Relaxed structures: P63/mmc Mg(0001) on P21/c LaTaO4(100)

10 cells of Mg(0001) on 2 of LaTaO4(100), with [1-100] along [010]; the film is strained by +2.2% and −0.7% in the plane and −0.2% along its normal. The learned potential PET-MAD placed the film on the substrate, for up to three pairs of terminations. DFT then relaxed up to 6 Å on each side of the interface, with the rest of the substrate held and the rest of the film rigid, and the same atoms of each slab alone.

The interface (La24Mg50O96Ta24), relaxed in r2SCAN+rVV10:
194
Lattice="5.5612 0 0 0 15.5979 0 0 0 48" pbc="T T F"
O 0.044 1.826 7.339
O 2.738 5.723 7.34
O 0.044 9.625 7.339
O 2.738 13.522 7.34
O 2.841 1.549 7.655
O 5.502 5.449 7.655
O 2.841 9.348 7.655
O 5.502 13.248 7.655
La 4.105 3.585 7.952
La 4.237 7.484 7.959
La 4.105 11.384 7.952
La 4.237 15.283 7.959
Ta 1.314 1.712 8.767
Ta 1.468 5.61 8.768
Ta 1.314 9.511 8.767
Ta 1.468 13.409 8.768
O 1.811 3.674 8.861
O 0.972 7.573 8.857
O 1.811 11.473 8.861
O 0.972 15.372 8.857
O 5.115 2.254 9.788
O 3.227 6.155 9.79
O 5.115 10.053 9.788
O 3.227 13.954 9.79
O 2.341 1.475 10.499
O 0.441 5.376 10.5
O 2.341 9.274 10.499
O 0.441 13.175 10.5
O 4.637 0.027 11.389
Ta 4.073 1.917 11.408
O 3.706 3.927 11.391
Ta 4.27 5.817 11.409
O 4.637 7.826 11.389
Ta 4.073 9.716 11.408
O 3.706 11.726 11.391
Ta 4.27 13.617 11.409
La 1.271 0.104 12.718
O 5.506 2.197 12.669
La 1.509 4.004 12.718
O 2.836 6.096 12.669
La 1.271 7.903 12.718
O 5.506 9.996 12.669
La 1.509 11.803 12.718
O 2.836 13.895 12.669
O 2.873 1.884 13.011
O 5.469 5.783 13.011
O 2.873 9.683 13.011
O 5.469 13.582 13.011
O 0.092 0.253 14.762
O 2.689 4.153 14.762
O 0.092 8.052 14.762
O 2.689 11.952 14.762
La 4.052 2.033 15.055
O 0.056 3.839 15.104
La 4.29 5.932 15.055
O 2.725 7.739 15.104
La 4.052 9.832 15.055
O 0.056 11.639 15.104
La 4.29 13.731 15.055
O 2.725 15.538 15.104
Ta 1.301 0.177 16.367
O 1.86 2.111 16.372
Ta 1.479 4.077 16.367
O 0.921 6.011 16.372
Ta 1.301 7.976 16.367
O 1.86 9.91 16.372
Ta 1.479 11.876 16.367
O 0.921 13.809 16.372
O 5.09 0.714 17.217
O 3.252 4.613 17.217
O 5.09 8.512 17.217
O 3.252 12.412 17.217
O 0.471 3.814 18.023
O 2.31 7.713 18.023
O 0.471 11.613 18.023
O 2.31 15.512 18.023
Ta 4.082 0.451 18.873
O 3.702 2.416 18.868
Ta 4.26 4.35 18.873
O 4.64 6.316 18.868
Ta 4.082 8.249 18.873
O 3.702 10.215 18.868
Ta 4.26 12.149 18.873
O 4.64 14.115 18.868
O 5.506 0.688 20.136
O 2.836 4.587 20.136
O 5.506 8.487 20.136
O 2.836 12.386 20.136
La 1.509 2.494 20.185
La 1.271 6.394 20.185
La 1.509 10.293 20.185
La 1.271 14.193 20.185
O 2.873 0.375 20.478
O 5.469 4.274 20.478
O 2.873 8.174 20.478
O 5.469 12.073 20.478
O 2.689 2.643 22.229
O 0.092 6.543 22.229
O 2.689 10.442 22.229
O 0.092 14.342 22.229
La 4.052 0.524 22.522
La 4.29 4.423 22.522
La 4.052 8.323 22.522
La 4.29 12.222 22.522
O 0.056 2.33 22.57
O 2.725 6.23 22.57
O 0.056 10.129 22.57
O 2.725 14.029 22.57
O 1.838 0.603 23.834
Ta 1.491 2.589 23.818
O 0.952 4.486 23.847
Ta 1.288 6.468 23.832
Ta 1.498 10.352 23.828
Ta 1.286 14.301 23.822
O 1.827 8.383 23.855
O 0.98 12.302 23.95
O 3.276 2.912 24.709
O 5.051 6.861 24.68
O 3.249 10.771 24.703
O 5.167 14.711 24.803
O 0.457 2.294 25.461
O 2.278 6.176 25.497
O 0.52 10.098 25.517
O 2.328 14.168 25.506
O 4.54 12.461 26.207
O 3.768 8.578 26.349
O 4.552 4.662 26.409
Ta 4.087 6.602 26.405
Ta 4.243 10.483 26.427
O 3.832 0.726 26.509
Ta 4.227 2.702 26.453
Ta 4.11 14.354 26.517
La 1.319 12.436 26.938
La 1.452 0.786 27.122
La 1.262 4.738 27.411
La 1.497 8.641 27.399
O 2.657 2.877 27.471
O 0.069 6.823 27.462
O 2.736 10.701 27.537
O 0.096 14.497 27.68
O 5.462 2.539 27.967
O 2.884 6.573 27.975
O 5.462 10.578 27.954
O 2.962 13.932 28.004
Mg 0.001 11.214 29.925
Mg 0.068 14.548 29.876
Mg 5.519 2.172 29.978
Mg 2.958 6.692 30.008
Mg 2.897 13.126 29.957
Mg 2.779 0.578 30.539
Mg 2.799 9.842 30.542
Mg 2.808 3.651 30.566
Mg 0.103 5.175 30.706
Mg 0.12 8.242 30.669
Mg 1.072 12.961 32.758
Mg 3.87 11.422 32.922
Mg 3.845 14.498 32.889
Mg 1.006 0.454 33.002
Mg 3.846 2.047 33.02
Mg 1.045 3.538 33.093
Mg 3.805 5.179 33.082
Mg 1.096 6.72 33.102
Mg 3.809 8.27 33.061
Mg 1.045 9.887 33.084
Mg 2.861 0.48 35.605
Mg 0.081 2.04 35.605
Mg 2.861 3.6 35.605
Mg 0.081 5.159 35.605
Mg 2.861 6.719 35.605
Mg 0.081 8.279 35.605
Mg 2.861 9.839 35.605
Mg 0.081 11.399 35.605
Mg 2.861 12.958 35.605
Mg 0.081 14.518 35.605
Mg 1.042 0.476 38.192
Mg 3.822 2.035 38.192
Mg 1.042 3.595 38.192
Mg 3.822 5.155 38.192
Mg 1.042 6.715 38.192
Mg 3.822 8.275 38.192
Mg 1.042 9.834 38.192
Mg 3.822 11.394 38.192
Mg 1.042 12.954 38.192
Mg 3.822 14.514 38.192
Mg 2.862 0.48 40.799
Mg 0.082 2.04 40.799
Mg 2.862 3.6 40.799
Mg 0.082 5.16 40.799
Mg 2.862 6.719 40.799
Mg 0.082 8.279 40.799
Mg 2.862 9.839 40.799
Mg 0.082 11.399 40.799
Mg 2.862 12.958 40.799
Mg 0.082 14.518 40.799

The strained slab of P63/mmc Mg(0001) alone (Mg50), relaxed in r2SCAN+rVV10:
50
Lattice="5.5612 0 0 0 15.5979 0 0 0 24" pbc="T T F"
Mg 2.856 0.467 6.813
Mg 0.077 2.026 6.811
Mg 2.857 3.587 6.81
Mg 0.075 5.148 6.815
Mg 2.857 6.707 6.812
Mg 0.078 8.268 6.808
Mg 2.858 9.826 6.812
Mg 0.077 11.387 6.814
Mg 2.858 12.945 6.81
Mg 0.079 14.505 6.81
Mg 1.043 0.463 9.418
Mg 3.825 2.023 9.416
Mg 1.045 3.583 9.415
Mg 3.82 5.142 9.419
Mg 1.042 6.704 9.418
Mg 3.827 8.26 9.417
Mg 1.045 9.821 9.418
Mg 3.824 11.382 9.418
Mg 1.044 12.942 9.418
Mg 3.826 14.502 9.417
Mg 2.856 0.464 11.998
Mg 0.075 2.024 11.998
Mg 2.856 3.584 11.998
Mg 0.075 5.143 11.998
Mg 2.856 6.703 11.998
Mg 0.075 8.263 11.998
Mg 2.856 9.823 11.998
Mg 0.075 11.383 11.998
Mg 2.856 12.942 11.998
Mg 0.075 14.502 11.998
Mg 1.037 0.46 14.585
Mg 3.817 2.019 14.585
Mg 1.037 3.579 14.585
Mg 3.817 5.139 14.585
Mg 1.037 6.699 14.585
Mg 3.817 8.258 14.585
Mg 1.037 9.818 14.585
Mg 3.817 11.378 14.585
Mg 1.037 12.938 14.585
Mg 3.817 14.498 14.585
Mg 2.857 0.464 17.192
Mg 0.076 2.024 17.192
Mg 2.857 3.584 17.192
Mg 0.076 5.143 17.192
Mg 2.857 6.703 17.192
Mg 0.076 8.263 17.192
Mg 2.857 9.823 17.192
Mg 0.076 11.383 17.192
Mg 2.857 12.942 17.192
Mg 0.076 14.502 17.192
